Relaxed crystal structures

AgCuS (Cmcm), relaxed in HSEsol:
{"group": "Cmcm", "cell": {"a": 3.962, "b": 6.701, "c": 8.186}, "sites": [["Ag", "4a", 0, 0, 0], ["Cu", "4c", 0, 0.4705, 0.25], ["S", "4c", 0, 0.8108, 0.25]]}

Ag2Te3S (Cc), relaxed in HSE06:
{"group": "Cc", "cell": {"a": 7.361, "b": 12.529, "c": 8.559, "beta": 113.16}, "sites": [["Ag", "4a", 0, 0.0496, 0], ["Ag", "4a", 0.0222, 0.3047, 0.5419], ["Te", "4a", 0.3884, 0.3827, 0.1626], ["Te", "4a", 0.4328, 0.2846, 0.713], ["Te", "4a", 0.4803, 0.125, 0.5123], ["S", "4a", 0.3861, 0.028, 0.1222]]}

Ag2Te3S (P21/c), relaxed in HSE06:
{"group": "P2_1/c", "cell": {"a": 8.282, "b": 7.282, "c": 12.743, "beta": 91.78}, "sites": [["Ag", "4e", 0.1097, 0.6559, 0.8325], ["Ag", "4e", 0.6413, 0.6049, 0.8494], ["Te", "4e", 0.3635, 0.4017, 0.7993], ["Te", "4e", 0.9465, 0.2054, 0.9616], ["Te", "4e", 0.2936, 0.1947, -0.0312], ["S", "4e", 0.8924, 0.3965, 0.8129]]}

Cu2SiTe3 (Imm2), relaxed in HSE06:
{"group": "Imm2", "cell": {"a": 4.2, "b": 12.547, "c": 5.984}, "sites": [["Cu", "4d", 0, 0.3344, 0], ["Si", "2a", 0, 0, 0.0308], ["Te", "2b", 0, 0.5, 0.2626], ["Te", "4d", 0, 0.1673, 0.255]]}
